Relaxed structures: Fm-3m Na2S(111) on C2/c LaNbO4(22-1)

6 cells of Na2S(111) on 2 of LaNbO4(22-1), with [1-21] along [102]; the film is strained by +1.0% and −2.6% in the plane and +0.7% along its normal. The learned potential PET-MAD placed the film on the substrate, for up to three pairs of terminations. DFT then relaxed up to 6 Å on each side of the interface, with the rest of the substrate held and the rest of the film rigid, and the same atoms of each slab alone.

The interface (24 La, 60 Na, 24 Nb, 96 O and 30 S atoms), relaxed in r2SCAN+rVV10:
234
Lattice="-0.2877 7.8739 0 -13.6048 0 0 0 0 50.4" pbc="T T F"
O -11.732 7.774 6.771
O -4.929 7.774 6.771
O -13.308 2.491 7.685
O -6.505 2.491 7.685
O -8.756 0.397 7.854
O -1.953 0.397 7.854
O -9.066 3.755 8.005
O -2.263 3.755 8.005
Nb -8.138 2.11 8.379
Nb -1.336 2.11 8.379
La -11.437 3.86 8.465
La -4.635 3.86 8.465
La -8.156 6.08 8.5
La -1.353 6.08 8.5
Nb -11.366 7.867 8.464
Nb -4.564 7.867 8.464
O -10.511 6.147 8.863
O -3.709 6.147 8.863
O -10.685 1.815 9.14
O -3.883 1.815 9.14
O -13.109 7.464 9.163
O -6.306 7.464 9.163
O -13.428 4.456 9.763
O -6.626 4.456 9.763
O -7.91 1.825 10.206
O -1.108 1.825 10.206
O -8.572 6.434 10.748
O -1.769 6.434 10.748
O -10.871 4.317 10.794
O -4.069 4.317 10.794
O -11.101 7.765 11.128
O -4.299 7.765 11.128
Nb -10.306 6.074 11.372
Nb -3.504 6.074 11.372
La -13.299 0.206 11.461
La -6.497 0.206 11.461
La -9.905 2.14 11.559
La -3.103 2.14 11.559
Nb -13.236 4.144 11.595
Nb -6.434 4.144 11.595
O -12.411 2.456 11.976
O -5.608 2.456 11.976
O -8.159 3.862 12.197
O -1.357 3.862 12.197
O -12.657 5.864 12.178
O -5.854 5.864 12.178
O -8.472 0.619 12.891
O -1.669 0.619 12.891
O -10.069 5.842 13.19
O -3.267 5.842 13.19
O -12.681 0.578 13.897
O -5.879 0.578 13.897
O -10.392 2.645 13.88
O -3.59 2.645 13.88
O -12.95 4.026 14.121
O -6.148 4.026 14.121
Nb -12.127 2.327 14.448
Nb -5.325 2.327 14.448
La -8.636 4.301 14.551
La -1.834 4.301 14.551
La -12.018 6.273 14.61
La -5.215 6.273 14.61
Nb -8.239 0.374 14.712
Nb -1.437 0.374 14.712
O -7.704 6.549 15.039
O -0.902 6.549 15.039
O -9.974 0.056 15.28
O -3.172 0.056 15.28
O -7.685 2.123 15.263
O -0.883 2.123 15.263
O -10.585 4.733 15.971
O -3.783 4.733 15.971
O -11.895 2.082 16.27
O -5.093 2.082 16.27
O -7.993 4.692 16.977
O -1.19 4.692 16.977
O -12.506 6.758 16.96
O -5.704 6.758 16.96
O -7.974 0.266 17.202
O -1.171 0.266 17.202
Nb -7.438 6.441 17.529
Nb -0.636 6.441 17.529
La -10.463 0.541 17.631
La -3.66 0.541 17.631
La -7.041 2.513 17.69
La -0.239 2.513 17.69
Nb -10.353 4.487 17.793
Nb -3.551 4.487 17.793
O -9.53 2.789 18.12
O -2.728 2.789 18.12
O -9.799 6.236 18.344
O -2.996 6.236 18.344
O -12.088 4.17 18.361
O -5.285 4.17 18.361
O -12.411 0.972 19.051
O -5.609 0.972 19.051
O -7.206 6.195 19.35
O -0.404 6.195 19.35
O -9.78 0.949 20.052
O -3.039 0.968 20.094
O -0.713 2.936 20.068
O -7.504 2.955 20.053
O -10.072 4.359 20.285
O -3.269 4.359 20.283
Nb -9.237 2.672 20.644
Nb -2.438 2.678 20.679
La -12.572 4.644 20.69
La -5.76 4.673 20.67
La -9.161 6.645 20.748
La -2.366 6.632 20.778
Nb -12.223 0.723 20.879
Nb -5.404 0.769 20.882
O -11.659 6.909 21.149
O -4.89 6.945 21.191
O -11.601 2.453 21.422
O -7.12 0.427 21.512
O -0.35 0.402 21.457
O -4.828 2.512 21.469
O -7.755 5.04 21.993
O -0.991 4.981 22.037
O -9.007 2.398 22.484
O -2.265 2.393 22.522
O -11.965 5 23.099
O -5.087 5.004 23.09
O -9.628 7.215 23.085
O -2.888 7.215 23.089
O -12.017 0.588 23.33
O -5.182 0.714 23.401
Nb -11.392 6.788 23.63
Nb -4.649 6.842 23.664
La -10.995 2.881 23.82
La -4.276 2.978 23.821
Nb -7.58 4.803 23.82
La -7.584 0.797 23.865
La -0.777 0.769 23.878
Nb -0.715 4.664 23.854
O -13.391 3.035 24.33
O -6.733 3.162 24.364
O -9.266 4.566 24.443
O -6.93 6.467 24.443
O -2.36 4.297 24.599
O -0.323 6.346 24.555
O -11.194 6.73 25.364
O -4.289 6.795 25.378
Na -2.289 6.095 26.149
S -10.098 1.808 26.343
Na -10.196 5.165 26.456
Na -7.665 2.962 26.582
Na -12.927 2.669 26.685
S -1.318 0.876 26.815
Na -5.98 6.397 26.767
Na -12.738 7.284 26.882
Na -3.415 2.499 27.255
S -5.805 1.235 27.575
S -12.54 4.882 27.953
S -8.062 5.179 27.992
S -3.731 4.957 28.07
Na -8.45 7.839 28.341
Na -3.775 7.6 28.529
Na -10.277 3.665 28.793
Na -5.938 3.777 28.905
Na -1.301 4.364 28.919
Na -5.77 1.139 30.482
Na -1.089 1.166 30.495
Na -12.581 5.235 30.606
Na -3.679 5.117 30.748
Na -8.154 5.202 30.668
Na -10.369 1.139 30.802
S -8.314 7.805 31.495
S -3.711 7.796 31.456
S -10.363 3.781 31.581
S -5.879 3.792 31.649
S -1.296 3.809 31.584
S -12.822 7.767 31.635
Na -12.628 2.508 32.525
Na -8.093 2.508 32.525
Na -3.558 2.508 32.525
Na -10.505 6.445 32.525
Na -5.97 6.445 32.525
Na -1.435 6.445 32.525
Na -10.378 3.825 34.389
Na -5.843 3.825 34.389
Na -1.308 3.825 34.389
Na -12.789 7.762 34.389
Na -8.255 7.762 34.389
Na -3.72 7.762 34.389
S -12.613 2.51 35.339
S -8.078 2.51 35.339
S -3.543 2.51 35.339
S -10.489 6.447 35.339
S -5.954 6.447 35.339
S -1.419 6.447 35.339
Na -10.313 1.195 36.289
Na -5.778 1.195 36.289
Na -1.243 1.195 36.289
Na -12.724 5.132 36.289
Na -8.189 5.132 36.289
Na -3.654 5.132 36.289
Na -12.598 2.513 38.153
Na -8.063 2.513 38.153
Na -3.528 2.513 38.153
Na -10.474 6.449 38.153
Na -5.939 6.449 38.153
Na -1.404 6.449 38.153
S -10.297 1.198 39.103
S -5.763 1.198 39.103
S -1.228 1.198 39.103
S -12.709 5.135 39.103
S -8.174 5.135 39.103
S -3.639 5.135 39.103
Na -10.416 3.817 40.048
Na -5.881 3.817 40.048
Na -1.346 3.817 40.048
Na -12.828 7.754 40.048
Na -8.293 7.754 40.048
Na -3.758 7.754 40.048
Na -10.269 1.207 41.895
Na -5.735 1.207 41.895
Na -1.2 1.207 41.895
Na -12.681 5.144 41.895
Na -8.146 5.144 41.895
Na -3.611 5.144 41.895
S -10.382 3.827 42.885
S -5.847 3.827 42.885
S -1.312 3.827 42.885
S -12.793 7.764 42.885
S -8.258 7.764 42.885
S -3.723 7.764 42.885
Na -12.618 2.509 43.758
Na -8.083 2.509 43.758
Na -3.548 2.509 43.758
Na -10.494 6.446 43.758
Na -5.959 6.446 43.758
Na -1.424 6.446 43.758

The strained slab of Fm-3m Na2S(111) alone (60 Na and 30 S atoms), relaxed in r2SCAN+rVV10:
90
Lattice="-0.2877 7.8739 0 -13.6048 0 0 0 0 30.24" pbc="T T F"
Na -12.611 2.532 6.719
Na -8.076 2.528 6.719
Na -3.542 2.53 6.72
Na -10.49 6.47 6.707
Na -5.955 6.466 6.723
Na -1.419 6.467 6.72
S -10.309 1.215 7.59
S -5.774 1.214 7.59
S -1.238 1.214 7.591
S -12.719 5.153 7.589
S -8.187 5.151 7.589
S -3.651 5.151 7.591
Na -10.417 3.835 8.58
Na -5.884 3.836 8.576
Na -1.348 3.838 8.578
Na -12.828 7.774 8.577
Na -8.296 7.772 8.575
Na -3.757 7.773 8.577
Na -10.286 1.219 10.414
Na -5.751 1.219 10.413
Na -1.217 1.221 10.413
Na -12.697 5.157 10.413
Na -8.162 5.158 10.412
Na -3.628 5.156 10.414
S -10.398 3.841 11.364
S -5.864 3.842 11.364
S -1.329 3.842 11.363
S -12.81 7.778 11.364
S -8.275 7.778 11.363
S -3.74 7.779 11.364
Na -12.637 2.527 12.3
Na -8.102 2.527 12.3
Na -3.567 2.527 12.3
Na -10.513 6.464 12.3
Na -5.978 6.464 12.3
Na -1.443 6.464 12.3
Na -10.386 3.844 14.164
Na -5.851 3.844 14.164
Na -1.317 3.844 14.164
Na -12.798 7.781 14.164
Na -8.263 7.781 14.164
Na -3.728 7.781 14.164
S -12.621 2.529 15.114
S -8.086 2.529 15.114
S -3.551 2.529 15.114
S -10.498 6.466 15.114
S -5.963 6.466 15.114
S -1.428 6.466 15.114
Na -10.321 1.214 16.064
Na -5.786 1.214 16.064
Na -1.251 1.214 16.064
Na -12.733 5.151 16.064
Na -8.198 5.151 16.064
Na -3.663 5.151 16.064
Na -12.606 2.531 17.928
Na -8.071 2.531 17.928
Na -3.536 2.531 17.928
Na -10.482 6.468 17.928
Na -5.947 6.468 17.928
Na -1.413 6.468 17.928
S -10.306 1.217 18.878
S -5.771 1.217 18.878
S -1.236 1.217 18.878
S -12.717 5.154 18.878
S -8.182 5.154 18.878
S -3.647 5.154 18.878
Na -10.425 3.836 19.823
Na -5.89 3.836 19.823
Na -1.355 3.836 19.823
Na -12.836 7.773 19.823
Na -8.301 7.773 19.823
Na -3.766 7.773 19.823
Na -10.278 1.226 21.669
Na -5.743 1.226 21.669
Na -1.208 1.226 21.669
Na -12.689 5.163 21.669
Na -8.154 5.163 21.669
Na -3.619 5.163 21.669
S -10.39 3.846 22.659
S -5.855 3.846 22.659
S -1.32 3.846 22.659
S -12.801 7.783 22.659
S -8.266 7.783 22.659
S -3.731 7.783 22.659
Na -12.626 2.528 23.533
Na -8.091 2.528 23.533
Na -3.556 2.528 23.533
Na -10.503 6.465 23.533
Na -5.968 6.465 23.533
Na -1.433 6.465 23.533
